Relaxed crystal structures

Ba2MnTaO6 (I4/mmm), relaxed in r2SCAN:
{"group": "I4/mmm", "cell": {"a": 5.58, "c": 8.64}, "sites": [["Ba", "4d", 0, 0.5, 0.25], ["Mn", "2a", 0, 0, 0], ["Ta", "2b", 0, 0, 0.5], ["O", "4e", 0, 0, 0.2719], ["O", "8h", 0.2454, 0.2454, 0]]}

ZnMnTaVO6 (R3), relaxed in r2SCAN:
{"group": "R3", "cell": {"a": 5.211, "c": 13.798}, "sites": [["Mn", "3a", 0, 0, 0.284], ["Zn", "3a", 0, 0, 0.7895], ["V", "3a", 0, 0, 0.504], ["Ta", "3a", 0, 0, 0.005], ["O", "9b", 0.0378, 0.3403, 0.0784], ["O", "9b", 0.6513, 0.9462, 0.5785]]}

CdMn3FeTaO8 (R3m), relaxed in r2SCAN:
{"group": "R3m", "cell": {"a": 6.169, "c": 15.498}, "sites": [["Cd", "3a", 0, 0, 0.375], ["Fe", "3a", 0, 0, 0.6473], ["Mn", "9b", 0.8315, 0.1685, 0.1788], ["Ta", "3a", 0, 0, 0.014], ["O", "3a", 0, 0, 0.2395], ["O", "3a", 0, 0, 0.7699], ["O", "9b", 0.145, 0.855, 0.0905], ["O", "9b", 0.8427, 0.1573, 0.9367]]}

Mn2FeTaO6 (P1), relaxed in r2SCAN:
{"group": "P1", "cell": {"a": 5.206, "b": 5.599, "c": 7.635, "alpha": 84.47, "beta": 89.96, "gamma": 90.12}, "sites": [["Mn", "1a", 0.5, 0.067, 0.783], ["Mn", "1a", 0.5026, 0.4979, 0.0001], ["Mn", "1a", 0.0029, 0.5641, 0.7829], ["Mn", "1a", 0.5037, 0.0651, 0.2792], ["Fe", "1a", 0.005, 0.5685, 0.2816], ["Fe", "1a", 0, 0.003, 0.5014], ["Ta", "1a", -0.0034, -0.0145, -0.0071], ["Ta", "1a", 0.5074, 0.4901, 0.4927], ["O", "1a", 0.8741, 0.9405, 0.2343], ["O", "1a", 0.3716, 0.4487, 0.7248], ["O", "1a", 0.8306, 0.6441, 0.5346], ["O", "1a", 0.3283, 0.1243, 0.0364], ["O", "1a", 0.3096, 0.7667, 0.4029], ["O", "1a", 0.8167, 0.2687, 0.9079], ["O", "1a", 0.1518, 0.6389, 0.0504], ["O", "1a", 0.6692, 0.1467, 0.5425], ["O", "1a", 0.1427, 0.9492, 0.7357], ["O", "1a", 0.6618, 0.4415, 0.2485], ["O", "1a", 0.7136, 0.7889, 0.8982], ["O", "1a", 0.2004, 0.2903, 0.3975]]}

Mn2ScTaO6 (R3), relaxed in r2SCAN:
{"group": "R3", "cell": {"a": 5.31, "c": 14.153}, "sites": [["Mn", "3a", 0, 0, 0.285], ["Mn", "3a", 0, 0, 0.7894], ["Sc", "3a", 0, 0, 0.505], ["Ta", "3a", 0, 0, 0.0027], ["O", "9b", 0.0412, 0.337, 0.0703], ["O", "9b", 0.6375, 0.9477, 0.5739]]}

CoMnFeTaO6 (R3), relaxed in r2SCAN:
{"group": "R3", "cell": {"a": 5.172, "c": 14.012}, "sites": [["Co", "3a", 0, 0, 0.285], ["Mn", "3a", 0, 0, 0.7823], ["Fe", "3a", 0, 0, 0.5014], ["Ta", "3a", 0, 0, -0.0062], ["O", "9b", 0.0446, 0.346, 0.0599], ["O", "9b", 0.6481, 0.9609, 0.5632]]}

Mn3Fe2Ta2O12 (P1), relaxed in r2SCAN:
{"group": "P1", "cell": {"a": 5.014, "b": 5.458, "c": 7.805, "alpha": 83.66, "beta": 88.02, "gamma": 89.67}, "sites": [["Mn", "1a", 0.5026, 0.48, 0.991], ["Mn", "1a", -0.023, 0.5955, 0.7876], ["Mn", "1a", 0.4959, 0.0676, 0.2843], ["Fe", "1a", -0.0084, 0.5757, 0.2731], ["Fe", "1a", -0.0131, -0.0114, 0.5061], ["Ta", "1a", 1.0129, 1.0043, 0.9799], ["Ta", "1a", 0.4819, 0.4676, 0.5042], ["O", "1a", 0.8541, 0.9355, 0.2082], ["O", "1a", 0.312, 0.4603, 0.7221], ["O", "1a", 0.8075, 0.6397, 0.5331], ["O", "1a", 0.3195, 0.1653, 0.0475], ["O", "1a", 0.288, 0.764, 0.3973], ["O", "1a", 0.8175, 0.2989, 0.9009], ["O", "1a", 0.1891, 0.657, 0.0475], ["O", "1a", 0.652, 0.1411, 0.5211], ["O", "1a", 0.1055, 0.9271, 0.7386], ["O", "1a", 0.6517, 0.4441, 0.2405], ["O", "1a", 0.7091, 0.754, 0.9078], ["O", "1a", 0.1811, 0.2819, 0.3955]]}

Mn3Fe3Ta2O12 (P1), relaxed in r2SCAN:
{"group": "P1", "cell": {"a": 5.176, "b": 5.599, "c": 7.654, "alpha": 84.1, "beta": 90.13, "gamma": 89.31}, "sites": [["Fe", "1a", 0.5, 0.067, 0.783], ["Mn", "1a", 0.4996, 0.4999, 0.0004], ["Mn", "1a", -0.003, 0.5695, 0.7821], ["Mn", "1a", 0.502, 0.0661, 0.2871], ["Fe", "1a", -0.0053, 0.5685, 0.2829], ["Fe", "1a", 0.0041, -0.0063, 0.4972], ["Ta", "1a", 0.0022, -0.013, -0.0085], ["Ta", "1a", 0.4994, 0.4843, 0.4938], ["O", "1a", 0.8656, 0.9373, 0.2285], ["O", "1a", 0.3617, 0.4334, 0.7277], ["O", "1a", 0.8256, 0.6314, 0.5358], ["O", "1a", 0.3282, 0.1252, 0.0397], ["O", "1a", 0.304, 0.7695, 0.4063], ["O", "1a", 0.8082, 0.2673, 0.9012], ["O", "1a", 0.1404, 0.6364, 0.0492], ["O", "1a", 0.6562, 0.1408, 0.5457], ["O", "1a", 0.1513, 0.9362, 0.7484], ["O", "1a", 0.6559, 0.4401, 0.2485], ["O", "1a", 0.6982, 0.7962, 0.8902], ["O", "1a", 0.204, 0.2955, 0.3919]]}

CoMnFeTaO6 (P1), relaxed in r2SCAN:
{"group": "P1", "cell": {"a": 5.158, "b": 5.546, "c": 7.631, "alpha": 84.02, "beta": 89.94, "gamma": 89.99}, "sites": [["Co", "1a", 0.5, 0.067, 0.783], ["Mn", "1a", 0.5044, 0.4897, -0.0005], ["Fe", "1a", 0.0043, 0.569, 0.7908], ["Mn", "1a", 0.498, 0.0604, 0.2795], ["Co", "1a", 0.0068, 0.5633, 0.2859], ["Fe", "1a", 0.0025, -0.0048, 0.5035], ["Ta", "1a", -0.0022, -0.021, -0.0042], ["Ta", "1a", 0.5058, 0.4799, 0.4932], ["O", "1a", 0.8714, 0.9439, 0.2331], ["O", "1a", 0.3424, 0.4366, 0.7261], ["O", "1a", 0.827, 0.6312, 0.5573], ["O", "1a", 0.3332, 0.1176, 0.0327], ["O", "1a", 0.3037, 0.7618, 0.4055], ["O", "1a", 0.8245, 0.2742, 0.8945], ["O", "1a", 0.1452, 0.6351, 0.034], ["O", "1a", 0.6684, 0.1381, 0.548], ["O", "1a", 0.1469, 0.9317, 0.737], ["O", "1a", 0.6471, 0.4446, 0.2531], ["O", "1a", 0.7104, 0.7863, 0.8935], ["O", "1a", 0.1986, 0.2743, 0.4041]]}

Pb2FeTaO6 (R3), relaxed in r2SCAN:
{"group": "R3", "cell": {"a": 5.67, "c": 14.019}, "sites": [["Pb", "3a", 0, 0, 0.265], ["Pb", "3a", 0, 0, 0.7672], ["Fe", "3a", 0, 0, 0.503], ["Ta", "3a", 0, 0, -0.0003], ["O", "9b", 0.1515, 0.3376, 0.0696], ["O", "9b", 0.6538, 0.8466, 0.5708]]}

Mn2FeTaO6 (R-3), relaxed in r2SCAN:
{"group": "R-3", "cell": {"a": 5.192, "c": 28.548}, "sites": [["Mn", "6c", 0, 0, 0.1768], ["Mn", "6c", 0, 0, 0.3193], ["Fe", "6c", 0, 0, 0.0707], ["Ta", "6c", 0, 0, 0.425], ["O", "18f", 0.6777, 0.9779, 0.123], ["O", "18f", 0.3058, 0.0136, 0.3767]]}
